Relaxed point defects in CdIn2GeAs4 (I-42m)

Each is one defect in a periodic cell, named by the atoms that it adds and removes. Nearby atoms may have rearranged, and its site needn't be the most stable one. Unless it was free, the lattice is the bulk crystal's, which may come from another functional.

One As vacancy (As23Cd6Ge6In12, charge +3), relaxed in r2SCAN+rVV10:
47
Lattice="3.0118 -9.0354 -5.845 3.0118 9.0354 -5.845 9.0354 -3.0118 5.845" pbc="T T T"
In 6.058 -3.052 -8.752
As 7.456 -4.64 -7.259
As 4.627 -1.395 -7.281
As 10.583 -1.467 -7.197
As 4.588 4.562 -7.205
Ge 6.016 -6.041 -5.912
Cd 8.987 -3.091 -5.824
Ge 5.73 -0.279 -5.52
As 7.49 -7.34 -4.485
As 4.701 -4.542 -4.518
As 13.441 -1.461 -4.505
As 10.621 1.354 -4.462
As 7.398 4.581 -4.478
As 4.58 7.418 -4.494
As 10.673 -4.572 -4.45
As 7.473 -1.424 -4.42
As 4.58 1.449 -4.416
In 2.792 -5.688 -3.273
In 6.36 -9.248 -3.234
In 9.116 -5.994 -2.918
In 12.002 -2.957 -2.877
In 2.945 -0.031 -2.908
In 9.014 0.036 -2.861
In 6.073 2.978 -2.878
In 12.03 2.989 -2.922
In 9.018 5.986 -2.922
In 6.013 -2.995 -2.849
As 10.453 -7.645 -1.418
As 7.693 -4.385 -1.442
As 4.419 -1.564 -1.383
As 10.427 -1.574 -1.362
As 1.569 1.603 -1.421
As 10.462 4.421 -1.402
As 7.64 1.615 -1.332
Ge 9.025 -9.041 -0.048
Cd 12.014 -6.029 -0.029
Ge 3.02 -3.016 -0.038
Ge 9.036 -2.99 0.031
Cd 6.043 0.004 0.005
Cd 11.984 -0.01 0.021
Ge 9.071 3.041 0.028
Cd 6.292 -5.784 0.216
As 10.44 -4.452 1.373
As 7.591 -1.611 1.401
As 10.459 1.614 1.408
In 9.023 -0.003 2.886
Cd 9.048 -3.013 5.791

One As vacancy (As23Cd6Ge6In12, charge -3), relaxed in r2SCAN+rVV10:
47
Lattice="3.0118 -9.0354 -5.845 3.0118 9.0354 -5.845 9.0354 -3.0118 5.845" pbc="T T T"
Cd 6.004 -0.018 -11.58
In 6.029 -2.854 -8.774
In 6.367 2.555 -8.702
As 10.468 -1.262 -7.471
As 7.468 -4.531 -7.3
As 4.793 4.434 -7.297
As 4.649 -1.362 -7.119
Cd 8.85 2.603 -6.21
Ge 6.077 -5.949 -5.875
Cd 9.072 -2.896 -5.908
Ge 11.943 -0.054 -5.911
Ge 6.232 0.276 -5.943
Cd 3.076 3.026 -5.825
Ge 5.989 5.999 -5.772
As 7.514 4.435 -4.612
As 7.42 -7.421 -4.476
As 10.649 -4.548 -4.494
As 7.393 -1.429 -4.458
As 13.43 -1.35 -4.456
As 10.554 1.402 -4.499
As 4.589 -4.646 -4.442
As 4.574 1.361 -4.409
As 4.736 7.638 -4.286
In 9.03 -5.975 -2.981
In 6.007 3.004 -2.956
In 8.956 5.956 -2.981
In 6.052 -3.061 -2.92
In 12.125 -3.027 -2.9
In 9.031 -0.083 -2.93
In 2.984 -0.01 -2.864
In 12.069 2.865 -2.908
In 5.705 -8.31 -2.574
As 10.407 -7.609 -1.408
As 4.414 -1.655 -1.381
As 10.489 -1.611 -1.36
As 7.615 1.572 -1.398
As 10.482 4.411 -1.398
As 7.592 -4.502 -1.329
As 1.579 1.617 -1.346
Cd 12.038 -6.039 -0.006
Ge 9.033 -3.038 0.005
Cd 5.988 -0.028 -0.008
Ge 9.034 3.013 -0.008
As 10.429 -4.467 1.434
As 7.612 -1.611 1.406
As 10.484 1.637 1.399
In 9.041 0.016 2.936

One As vacancy (As23Cd6Ge6In12, charge +1), relaxed in r2SCAN+rVV10:
47
Lattice="3.0118 -9.0354 -5.845 3.0118 9.0354 -5.845 9.0354 -3.0118 5.845" pbc="T T T"
In 5.954 -2.983 -8.732
In 6.131 2.676 -8.441
As 4.655 4.552 -7.254
As 7.384 -4.607 -7.24
As 4.59 -1.408 -7.154
As 10.65 -1.466 -7.141
Ge 6.043 0.301 -6.126
Ge 5.989 -6.037 -5.84
Cd 8.919 -3.008 -5.807
Cd 3.039 -3.086 -5.714
As 7.35 -1.254 -4.623
As 7.503 -7.392 -4.48
As 10.582 -4.598 -4.485
As 4.56 1.445 -4.523
As 10.603 1.385 -4.471
As 7.394 4.585 -4.456
As 4.585 7.429 -4.455
As 13.488 -1.466 -4.361
As 4.569 -4.794 -4.293
In 6.321 -9.222 -3.126
In 5.97 -2.92 -3.064
In 3.012 -0.001 -2.965
In 8.966 -0.037 -2.959
In 9.083 -6.016 -2.879
In 12.01 -3.089 -2.897
In 5.94 2.982 -2.929
In 12.062 2.97 -2.94
In 9.046 5.986 -2.923
As 7.646 -4.299 -1.522
As 10.482 -7.628 -1.355
As 4.425 -1.579 -1.414
As 10.458 -1.559 -1.42
As 1.595 1.576 -1.411
As 7.604 1.614 -1.436
As 10.476 4.396 -1.387
Cd 12.034 -12.029 -0.012
Ge 3.018 -3.017 -0.031
Ge 9.051 -2.964 -0.021
Cd 6.057 -0.008 -0.046
Cd 11.999 0.068 0.014
Ge 8.998 3.023 -0.011
Ge 9.089 -9.03 0.052
Cd 6.262 -5.762 0.128
As 10.427 -4.431 1.371
As 7.606 -1.597 1.39
As 10.404 1.63 1.395
In 9.034 -0.007 2.923

One As vacancy (As23Cd6Ge6In12, charge -1), loosely relaxed in r2SCAN+rVV10:
47
Lattice="3.0118 -9.0354 -5.845 3.0118 9.0354 -5.845 9.0354 -3.0118 5.845" pbc="T T T"
In 5.968 -2.941 -8.769
In 6.485 2.575 -8.687
As 7.446 -4.542 -7.282
As 10.481 -1.239 -7.332
As 4.797 4.392 -7.323
As 4.68 -1.336 -7.152
Ge 6.058 -5.954 -5.885
Cd 3.034 -2.982 -5.864
Cd 9.032 -2.928 -5.866
Ge 6.195 0.31 -5.937
Ge 5.997 5.98 -5.864
Cd 15.01 -3.039 -5.788
Cd 3.066 3.018 -5.827
As 7.447 -7.429 -4.537
As 4.584 -4.645 -4.464
As 10.635 -4.57 -4.508
As 7.37 -1.406 -4.497
As 7.376 4.546 -4.452
As 13.477 -1.397 -4.368
As 4.521 1.344 -4.41
As 10.604 1.316 -4.44
As 4.641 7.448 -4.421
In 9.047 -6.03 -3.001
In 5.987 -3.004 -2.972
In 5.715 -8.62 -2.919
In 12.073 -3.066 -2.885
In 8.98 -0.131 -2.911
In 2.936 -0.002 -2.858
In 5.92 2.943 -2.917
In 12.099 2.873 -2.909
In 8.94 6.046 -2.92
As 7.64 -4.414 -1.459
As 10.455 -7.593 -1.41
As 4.402 -1.627 -1.389
As 10.469 -1.626 -1.35
As 7.618 1.582 -1.428
As 10.46 4.407 -1.44
As 1.55 1.62 -1.342
Ge 9.046 -9.053 -0.031
Ge 9.029 -3.036 0.026
Cd 6.034 -0.033 -0.039
Ge 9.027 3.014 -0.029
Cd 6.202 -5.888 0.154
As 10.428 -4.474 1.419
As 7.595 -1.615 1.405
As 10.455 1.61 1.36
In 9.041 0.006 2.913

One As vacancy (As23Cd6Ge6In12, charge +2, atomic moments summing to 0.5 μB), loosely relaxed in r2SCAN+rVV10:
47
Lattice="3.0118 -9.0354 -5.845 3.0118 9.0354 -5.845 9.0354 -3.0118 5.845" pbc="T T T"
In 5.976 -3.02 -8.722
As 7.435 -4.608 -7.244
As 10.593 -1.475 -7.182
As 4.647 -1.375 -7.184
As 4.568 4.563 -7.179
Ge 6.013 -6.04 -5.908
Ge 6.09 0.09 -5.867
Cd 8.96 -3.053 -5.768
Cd 2.975 2.96 -5.759
As 7.483 -7.361 -4.482
As 4.681 -4.583 -4.479
As 10.654 -4.594 -4.462
As 13.43 -1.482 -4.48
As 7.424 -1.392 -4.452
As 10.616 1.349 -4.45
As 7.388 4.575 -4.461
As 4.565 7.411 -4.466
As 4.609 1.4 -4.439
In 6.326 -9.239 -3.19
In 2.802 -5.759 -3.189
In 9.098 -6 -2.91
In 12.027 -3.048 -2.853
In 6.006 -2.949 -2.898
In 2.987 -0.032 -2.942
In 9.005 -0.037 -2.891
In 5.991 2.978 -2.899
In 12.028 2.982 -2.92
In 9.018 5.983 -2.925
As 7.659 -4.376 -1.456
As 10.459 -7.637 -1.398
As 4.407 -1.572 -1.378
As 10.451 -1.591 -1.366
As 1.583 1.588 -1.433
As 7.629 1.608 -1.395
As 10.455 4.414 -1.392
Ge 9.032 -9.04 -0.029
Cd 12.033 -6.03 0.004
Ge 3.014 -3.018 -0.018
Ge 9.033 -2.995 0.015
Cd 6.051 0.007 -0.016
Ge 9.039 3.008 0.008
Cd 6.267 -5.803 0.205
As 10.43 -4.45 1.38
As 7.59 -1.612 1.396
As 10.444 1.603 1.398
In 9.018 -0.007 2.898
Cd 9.048 -3.015 5.8

One As vacancy (As23Cd6Ge6In12, charge -2, atomic moments summing to 0.5 μB), relaxed in r2SCAN+rVV10:
47
Lattice="3.0118 -9.0354 -5.845 3.0118 9.0354 -5.845 9.0354 -3.0118 5.845" pbc="T T T"
Cd 6.028 -0.034 -11.587
In 6.008 -2.893 -8.767
In 6.381 2.708 -8.697
As 10.5 -1.286 -7.403
As 7.465 -4.538 -7.291
As 4.748 4.471 -7.283
As 4.658 -1.364 -7.127
Cd 8.848 2.649 -6.191
Ge 6.08 -5.96 -5.88
Cd 9.051 -2.915 -5.878
Ge 12.008 -0.053 -5.887
Ge 6.216 0.263 -5.929
Cd 3.057 3.013 -5.817
Ge 5.998 6.018 -5.793
As 7.471 4.447 -4.601
As 7.442 -7.422 -4.494
As 4.616 -4.611 -4.473
As 10.652 -4.554 -4.496
As 7.391 -1.424 -4.457
As 10.558 1.37 -4.518
As 13.475 -1.381 -4.394
As 4.56 1.357 -4.412
As 4.728 7.58 -4.285
In 9.037 -5.977 -2.98
In 8.957 5.963 -2.988
In 6.05 -3.043 -2.915
In 12.104 -3.045 -2.88
In 9.022 -0.088 -2.928
In 2.97 -0.001 -2.867
In 12.046 2.894 -2.939
In 5.981 2.991 -2.949
In 5.764 -8.387 -2.627
As 10.422 -7.611 -1.413
As 4.41 -1.638 -1.388
As 10.47 -1.62 -1.36
As 7.616 1.58 -1.412
As 10.475 4.421 -1.402
As 7.588 -4.5 -1.346
As 1.573 1.617 -1.343
Cd 12.032 -6.025 -0.02
Ge 9.021 -3.043 0.011
Cd 6.008 -0.029 -0.02
Ge 9.031 3.013 -0.015
As 10.431 -4.462 1.424
As 7.608 -1.612 1.404
As 10.472 1.629 1.388
In 9.044 0.011 2.929

One As vacancy (As23Cd6Ge6In12, charge -4, atomic moments summing to 0.6 μB), relaxed in r2SCAN+rVV10:
47
Lattice="3.0118 -9.0354 -5.845 3.0118 9.0354 -5.845 9.0354 -3.0118 5.845" pbc="T T T"
Cd 6.022 -0.017 -11.538
In 6.021 -2.863 -8.77
In 6.381 2.586 -8.447
In 8.633 0.591 -8.307
As 10.545 -1.293 -7.458
As 7.45 -4.55 -7.279
As 4.728 4.532 -7.33
As 4.632 -1.369 -7.128
Cd 8.774 2.655 -6.235
Ge 6.288 0.279 -6.061
Cd 9.086 -2.901 -5.924
Ge 11.996 -0.084 -5.888
Ge 6.06 -5.972 -5.837
Cd 3.026 -3.048 -5.831
Cd 3.094 3.053 -5.847
Ge 5.957 6.027 -5.792
As 10.532 1.413 -4.559
As 7.491 4.458 -4.612
As 10.647 -4.561 -4.493
As 7.393 -1.435 -4.493
As 4.606 1.359 -4.471
As 7.367 -7.465 -4.416
As 4.56 -4.688 -4.402
As 13.527 -1.305 -4.383
As 4.748 7.636 -4.25
In 9.018 -6.001 -2.985
In 9.025 -0.073 -2.968
In 5.989 3.006 -2.969
In 8.971 5.953 -2.984
In 6.058 -3.07 -2.95
In 12.15 -3.013 -2.933
In 3.013 0 -2.905
In 12.008 2.903 -2.944
As 10.423 -7.613 -1.409
As 4.43 -1.651 -1.4
As 10.504 -1.588 -1.396
As 1.59 1.594 -1.354
As 7.608 1.573 -1.41
As 10.48 4.435 -1.374
As 7.595 -4.502 -1.337
Ge 9.053 -3.025 -0.032
Cd 5.964 -0.006 0.009
Ge 9.032 3.011 -0.014
As 10.427 -4.457 1.411
As 7.621 -1.614 1.38
As 10.478 1.628 1.397
In 9.044 0 2.936

One Cd vacancy (As24Cd5Ge6In12, charge -2), relaxed in r2SCAN+rVV10:
47
Lattice="3.0118 -9.0354 -5.845 3.0118 9.0354 -5.845 9.0354 -3.0118 5.845" pbc="T T T"
In 6.089 -2.942 -8.877
In 8.937 -0.083 -8.877
In 5.945 2.924 -8.889
As 7.431 -4.582 -7.28
As 4.606 -1.423 -7.277
As 10.63 -1.381 -7.295
As 7.415 1.399 -7.279
As 4.646 4.579 -7.276
Ge 5.995 -6.021 -5.897
Cd 9.07 -3.011 -5.89
Ge 5.999 -0.002 -5.851
Cd 9.017 2.98 -5.866
Ge 12.054 -0.004 -5.81
Ge 6.026 6.01 -5.806
As 13.594 -1.567 -4.746
As 4.467 7.543 -4.738
As 7.406 -7.42 -4.457
As 4.611 -4.611 -4.458
As 10.636 -4.615 -4.455
As 7.448 -1.42 -4.478
As 4.575 1.399 -4.425
As 10.64 1.455 -4.415
As 7.492 4.599 -4.417
In 12.131 -2.948 -3.024
In 9.03 -6.027 -2.933
In 6.023 -3.008 -2.925
In 9.031 0.006 -2.919
In 6.03 3.004 -2.919
In 2.922 0.062 -2.819
In 11.99 3.092 -2.796
In 9.136 5.948 -2.806
As 10.438 -7.623 -1.401
As 7.624 -4.426 -1.391
As 4.423 -1.608 -1.394
As 10.481 -1.61 -1.424
As 7.609 1.579 -1.366
As 1.443 1.467 -1.141
As 10.606 4.563 -1.096
Cd 12.045 -6.024 -0.012
Ge 9.058 -3.012 0.014
Cd 6 -0.021 0.038
Cd 12.051 0.021 -0.011
Ge 9.063 3.014 0.001
As 10.456 -4.437 1.42
As 7.634 -1.609 1.419
As 10.436 1.565 1.43
In 9.093 -0.074 3.02

One Ge vacancy (As24Cd6Ge5In12, charge -4), loosely relaxed in r2SCAN+rVV10:
47
Lattice="3.0118 -9.0354 -5.845 3.0118 9.0354 -5.845 9.0354 -3.0118 5.845" pbc="T T T"
Cd 6.003 -0.012 -11.595
In 5.887 -2.92 -8.651
In 8.96 0.15 -8.666
As 7.443 -4.58 -7.241
As 10.608 -1.404 -7.232
As 4.629 4.589 -7.224
As 7.226 1.209 -7.052
As 4.833 -1.199 -7.011
Cd 3.108 -2.905 -5.996
Cd 8.923 2.901 -5.985
Ge 6.017 -5.988 -5.848
Ge 12.059 -0.021 -5.815
Cd 8.944 -2.93 -5.696
Cd 3.115 2.929 -5.689
As 7.253 -1.228 -4.651
As 4.798 1.207 -4.664
As 7.447 -7.457 -4.493
As 4.604 -4.568 -4.461
As 10.654 -4.592 -4.471
As 10.603 1.394 -4.458
As 7.415 4.58 -4.473
As 13.463 -1.397 -4.357
As 4.624 7.437 -4.377
In 6.176 -2.945 -3.025
In 8.984 -0.191 -3.018
In 3.087 0.154 -3.02
In 5.845 2.941 -3.032
In 9.035 -6.017 -2.947
In 12.062 2.976 -2.925
In 8.987 6.013 -2.925
In 3.176 -6.075 -2.824
In 12.14 -3.146 -2.789
As 4.418 -1.609 -1.482
As 7.628 1.597 -1.521
As 10.458 -7.605 -1.377
As 7.6 -4.457 -1.373
As 10.486 -1.601 -1.366
As 1.572 1.578 -1.367
As 10.452 4.422 -1.39
Cd 6.029 -0.002 -0.115
Ge 3.015 -2.97 0
Ge 9.056 -3.031 0.002
Ge 8.997 2.974 -0.031
As 10.477 -4.43 1.405
As 7.599 -1.602 1.377
As 10.46 1.604 1.375
In 9.034 0.004 2.922

One Ge vacancy (As24Cd6Ge5In12, charge -3, atomic moments summing to 0.6 μB), relaxed in r2SCAN+rVV10:
47
Lattice="3.0118 -9.0354 -5.845 3.0118 9.0354 -5.845 9.0354 -3.0118 5.845" pbc="T T T"
Cd 6.013 -0.001 -11.595
In 5.868 -2.922 -8.676
As 7.417 -4.569 -7.261
As 10.603 -1.387 -7.242
As 4.65 4.573 -7.228
As 7.253 1.226 -7.066
As 4.79 -1.226 -7.048
Cd 8.938 2.916 -6.013
Ge 6.023 -5.984 -5.844
Cd 8.935 -2.914 -5.791
Ge 12.058 -0.021 -5.813
Cd 3.12 2.919 -5.769
Ge 6.012 6.05 -5.814
As 7.25 -1.217 -4.569
As 4.817 1.196 -4.591
As 7.451 -7.457 -4.504
As 4.596 -4.557 -4.479
As 10.62 -4.576 -4.491
As 10.606 1.407 -4.464
As 7.424 4.565 -4.47
As 13.457 -1.397 -4.358
As 4.616 7.435 -4.369
In 9.034 -6.021 -2.955
In 6.119 -2.949 -2.99
In 8.997 -0.118 -2.982
In 3.08 0.11 -2.986
In 5.899 2.948 -2.988
In 12.063 2.976 -2.919
In 8.99 6.004 -2.918
In 5.948 -8.875 -2.84
In 3.188 -6.082 -2.844
In 12.131 -3.159 -2.827
As 7.638 1.604 -1.47
As 10.446 -7.612 -1.384
As 7.616 -4.445 -1.383
As 4.404 -1.62 -1.441
As 10.499 -1.62 -1.381
As 1.58 1.583 -1.367
As 10.462 4.427 -1.382
Cd 12.125 -5.926 -0.171
Cd 6.031 -0.013 -0.093
Ge 9.057 -3.026 0.005
Ge 9.013 2.993 -0.016
As 10.48 -4.44 1.4
As 7.602 -1.609 1.386
As 10.471 1.577 1.364
In 9.035 0.001 2.924

One In vacancy (As24Cd6Ge6In11, charge -3), loosely relaxed in r2SCAN+rVV10:
47
Lattice="3.0118 -9.0354 -5.845 3.0118 9.0354 -5.845 9.0354 -3.0118 5.845" pbc="T T T"
In 6.03 -2.978 -8.774
In 8.966 0.107 -8.666
As 4.895 4.457 -7.557
As 7.095 1.551 -7.52
As 7.443 -4.611 -7.245
As 4.568 -1.481 -7.168
As 10.64 -1.388 -7.241
Cd 8.865 2.892 -6.044
Cd 3.173 3.102 -6.045
Cd 9.049 -3.008 -5.853
Ge 6.086 0.011 -5.91
Ge 5.914 6.002 -5.928
Ge 5.98 -5.95 -5.765
Cd 3.112 -3.172 -5.67
Ge 12.105 -0.059 -5.747
Cd 14.953 -2.845 -5.642
As 7.451 -7.437 -4.455
As 4.601 1.398 -4.501
As 10.581 1.457 -4.525
As 7.418 4.612 -4.53
As 10.674 -4.592 -4.427
As 7.408 -1.45 -4.443
As 4.621 7.488 -4.45
As 4.427 -4.934 -4.174
As 13.644 -1.089 -4.122
In 5.895 -3.097 -3.005
In 12.185 -2.957 -2.963
In 9.063 -0.024 -2.953
In 6.016 3.01 -2.963
In 9.04 -6.019 -2.897
In 2.998 0.009 -2.926
In 9.004 6.001 -2.941
In 12.076 2.931 -2.849
As 10.464 -7.622 -1.358
As 7.576 -4.417 -1.406
As 4.424 -1.597 -1.394
As 10.49 -1.616 -1.408
As 7.64 1.602 -1.416
As 1.601 1.591 -1.347
As 10.491 4.481 -1.345
Ge 9.048 -3.028 -0.008
Cd 6.026 -0.003 -0.007
Ge 9.059 3.025 0.006
As 10.514 1.566 1.334
As 10.443 -4.465 1.395
As 7.638 -1.599 1.398
In 9.071 0.011 2.942

One In vacancy (As24Cd6Ge6In11, charge -2, atomic moments summing to 0.6 μB), relaxed in r2SCAN+rVV10:
47
Lattice="3.0118 -9.0354 -5.845 3.0118 9.0354 -5.845 9.0354 -3.0118 5.845" pbc="T T T"
In 6.024 -2.974 -8.776
In 8.98 0.072 -8.723
As 4.861 4.458 -7.512
As 7.197 1.54 -7.441
As 7.445 -4.607 -7.26
As 10.619 -1.41 -7.252
As 4.557 -1.47 -7.177
Cd 8.911 2.94 -5.993
Cd 3.155 3.101 -6.014
Cd 9.04 -3.019 -5.853
Ge 6.059 0.018 -5.906
Ge 5.928 5.996 -5.918
Ge 5.984 -5.934 -5.79
Ge 12.093 -0.079 -5.787
Cd 3.107 -3.174 -5.673
Cd 14.941 -2.834 -5.651
As 7.44 -7.431 -4.461
As 7.416 -1.444 -4.452
As 4.591 1.4 -4.488
As 10.609 1.435 -4.514
As 7.425 4.618 -4.513
As 4.597 7.485 -4.471
As 10.662 -4.602 -4.432
As 4.449 -4.934 -4.181
As 13.608 -1.09 -4.14
In 5.905 -3.092 -3.022
In 12.164 -2.955 -2.985
In 9.056 -0.023 -2.954
In 6.021 3.009 -2.962
In 9.04 -6.023 -2.9
In 2.992 0 -2.916
In 12.073 2.943 -2.868
In 9.022 6.001 -2.942
As 10.461 -7.627 -1.352
As 7.59 -4.41 -1.405
As 4.426 -1.608 -1.391
As 10.49 -1.61 -1.405
As 7.635 1.599 -1.41
As 1.6 1.591 -1.338
As 10.498 4.48 -1.345
Ge 9.051 -3.017 -0.01
Cd 6.028 -0.007 -0.01
Ge 9.057 3.026 -0.001
As 10.499 1.574 1.345
As 10.446 -4.467 1.395
As 7.638 -1.594 1.4
In 9.074 0.01 2.945

One interstitial As atom (As25Cd6Ge6In12, charge +1), relaxed in r2SCAN+rVV10:
49
Lattice="3.0118 -9.0354 -5.845 3.0118 9.0354 -5.845 9.0354 -3.0118 5.845" pbc="T T T"
In 6.171 -3.015 -8.715
In 8.944 -0.023 -8.661
As 10.704 -1.381 -7.294
As 7.525 -4.623 -7.157
As 4.703 -1.436 -7.238
As 7.413 1.442 -7.181
As 4.523 4.494 -7.222
Cd 9.151 -2.988 -5.876
Ge 5.94 -5.875 -5.79
Ge 6.049 -0.002 -5.797
Cd 3.037 2.908 -5.764
Ge 5.941 5.867 -5.817
As 10.761 -4.6 -4.529
As 7.508 -1.435 -4.472
As 13.53 -1.41 -4.492
As 10.684 1.422 -4.511
As 4.648 7.426 -4.471
As 4.528 -4.48 -4.443
As 4.663 1.371 -4.359
As 7.461 4.544 -4.423
As 7.137 -7.234 -4.267
In 9.204 -6.137 -3.085
In 12.188 -3.058 -2.968
In 9.217 -0.124 -3.003
In 2.947 -0.018 -2.977
In 3.025 -6.011 -2.924
In 6.147 -3.057 -2.942
In 6.088 2.927 -2.788
As 4.196 -1.897 -1.598
As 7.733 -4.532 -1.503
As 10.585 4.572 -1.525
As 10.52 -7.64 -1.416
As 10.601 -1.67 -1.433
As 7.993 1.603 -1.4
As 1.705 1.606 -1.33
Ge 9.14 -3.103 -0.163
Cd 12.047 -5.968 -0.065
Cd 4.877 -0.023 -0.106
Ge 9.108 -9.025 -0.023
Cd 6.075 -5.999 -0.042
Cd 0.08 0.029 -0.005
Ge 9.308 3.144 -0.036
As 7.203 0.571 0.654
As 10.454 -4.457 1.332
As 7.995 -1.645 1.39
As 10.627 1.649 1.398
In 6.059 -2.906 2.775
In 9.083 -6.053 2.904
In 9.262 0.08 2.998

One interstitial As atom (As25Cd6Ge6In12, charge -1), loosely relaxed in r2SCAN+rVV10:
49
Lattice="3.0118 -9.0354 -5.845 3.0118 9.0354 -5.845 9.0354 -3.0118 5.845" pbc="T T T"
In 5.971 -3 -8.862
As 7.537 -4.465 -7.367
As 7.567 1.304 -7.312
As 4.611 4.623 -7.344
As 4.632 -1.446 -7.232
As 10.169 -0.796 -6.442
Ge 6.085 -5.808 -5.944
Ge 6.093 -0.032 -5.871
Cd 3.053 3.018 -5.911
Ge 6.014 5.952 -5.912
Cd 9.212 -3.128 -5.816
Ge 12.146 0.114 -5.491
As 4.348 7.347 -4.815
As 7.395 4.322 -4.733
As 7.324 -7.363 -4.607
As 4.634 -4.528 -4.463
As 7.477 -1.452 -4.458
As 4.641 1.392 -4.529
As 10.662 -4.738 -4.366
As 13.625 -1.397 -4.351
As 10.758 1.589 -4.162
In 5.749 -9.134 -3.367
In 8.901 5.74 -3.209
In 12.133 -3.045 -2.969
In 8.952 -6.165 -2.909
In 3.163 -6.009 -2.856
In 6.041 -2.964 -2.889
In 3.077 0.014 -2.944
In 9.029 0.037 -2.928
In 6.026 2.961 -2.949
As 8.149 -9.934 -2.775
As 10.536 -1.591 -1.5
As 1.702 1.75 -1.52
As 7.676 -4.423 -1.427
As 7.583 1.562 -1.358
As 10.437 -7.65 -1.316
As 4.439 -1.586 -1.349
As 10.298 4.591 -1.326
Cd 6.27 -6.23 -0.102
Ge 9.172 -3.011 -0.089
Cd 12.032 -6.029 0.004
Ge 9.037 2.978 0.01
Cd 6.036 -0.041 0.125
As 7.684 -1.769 1.313
As 10.504 -4.404 1.393
As 10.418 1.512 1.359
In 8.912 -0.048 2.885
In 9.041 -5.749 3.11
Cd 9.026 -2.746 5.628

One interstitial As atom (As25Cd6Ge6In12, charge -3), loosely relaxed in r2SCAN+rVV10:
49
Lattice="3.0118 -9.0354 -5.845 3.0118 9.0354 -5.845 9.0354 -3.0118 5.845" pbc="T T T"
In 9.014 0.007 -8.75
In 5.997 -3.104 -8.696
In 6.042 2.903 -8.732
As 10.778 -1.372 -7.399
As 7.405 -4.742 -7.286
As 4.631 -1.388 -7.256
As 4.659 4.585 -7.24
As 7.43 1.35 -7.14
Cd 9.455 -3.383 -6.459
Cd 3.09 -3.04 -5.888
Ge 6.05 -6.051 -5.768
Cd 3.008 3.113 -5.797
Ge 6.045 6.015 -5.801
Ge 6.014 -0.116 -5.713
Cd 8.927 2.95 -5.625
As 7.541 -1.67 -4.532
As 4.5 1.382 -4.535
As 7.478 -7.462 -4.414
As 4.624 -4.647 -4.383
As 13.44 -1.511 -4.428
As 10.628 1.266 -4.414
As 4.59 7.383 -4.397
As 7.369 4.62 -4.312
As 11.668 -5.701 -4.085
As 9.46 -3.571 -3.929
In 11.917 -3.145 -3.018
In 9.046 -5.947 -2.923
In 9.056 -0.261 -2.911
In 3.039 -0.025 -2.864
In 5.958 2.8 -2.942
In 6.145 -3.107 -2.814
As 7.704 1.516 -1.511
As 10.497 4.347 -1.518
As 10.463 -7.639 -1.382
As 4.492 -1.634 -1.358
As 10.584 -1.611 -1.263
As 1.615 1.487 -1.25
As 7.57 -4.549 -1.125
Ge 8.296 3.728 -0.579
Ge 9.089 -9.074 0.015
Ge 9.096 -3.02 0.045
Cd 6.076 0.059 -0.049
Cd 11.975 5.889 0.02
As 7.742 -1.498 1.347
As 10.522 -4.469 1.406
As 10.45 1.587 1.45
In 9.086 -6.113 2.847
In 6.229 -2.995 2.796
In 9.188 -0.033 3.029

One interstitial As atom (As25Cd6Ge6In12, charge +2, atomic moments summing to 0.6 μB), relaxed in r2SCAN+rVV10:
49
Lattice="3.0118 -9.0354 -5.845 3.0118 9.0354 -5.845 9.0354 -3.0118 5.845" pbc="T T T"
In 6.156 -3.005 -8.739
In 8.981 -0.036 -8.694
As 10.697 -1.383 -7.275
As 7.53 -4.604 -7.19
As 4.705 -1.435 -7.24
As 7.443 1.444 -7.221
As 4.543 4.493 -7.234
Ge 5.97 -5.899 -5.857
Cd 9.138 -2.985 -5.869
Ge 6.077 0 -5.832
Cd 3.044 2.919 -5.773
Ge 5.957 5.86 -5.828
As 10.756 -4.579 -4.516
As 4.563 -4.534 -4.468
As 7.518 -1.42 -4.483
As 13.535 -1.414 -4.499
As 10.677 1.417 -4.488
As 4.662 7.423 -4.495
As 4.68 1.366 -4.399
As 7.466 4.529 -4.432
As 7.223 -7.197 -4.265
In 9.223 -6.021 -2.969
In 6.161 -3.063 -2.994
In 12.197 -3.045 -2.959
In 9.199 -0.12 -2.98
In 2.981 -0.047 -3.025
In 3.029 -6.02 -2.938
In 6.06 2.937 -2.821
As 4.239 -1.904 -1.606
As 7.688 -4.493 -1.458
As 10.574 4.534 -1.513
As 10.516 -7.645 -1.395
As 10.6 -1.657 -1.429
As 1.721 1.562 -1.369
As 7.926 1.596 -1.382
Ge 9.133 -3.067 -0.155
Cd 12.062 -5.972 -0.061
Cd 4.862 -0.059 -0.065
Ge 9.096 -9.029 -0.003
Cd 6.074 -6.029 -0.026
Cd 0.069 0.018 -0.014
Ge 9.275 3.136 -0.018
As 7.218 0.671 0.775
As 10.429 -4.455 1.324
As 7.885 -1.633 1.378
As 10.604 1.635 1.392
In 6.018 -2.952 2.832
In 9.088 -6.064 2.909
In 9.242 0.051 3.008
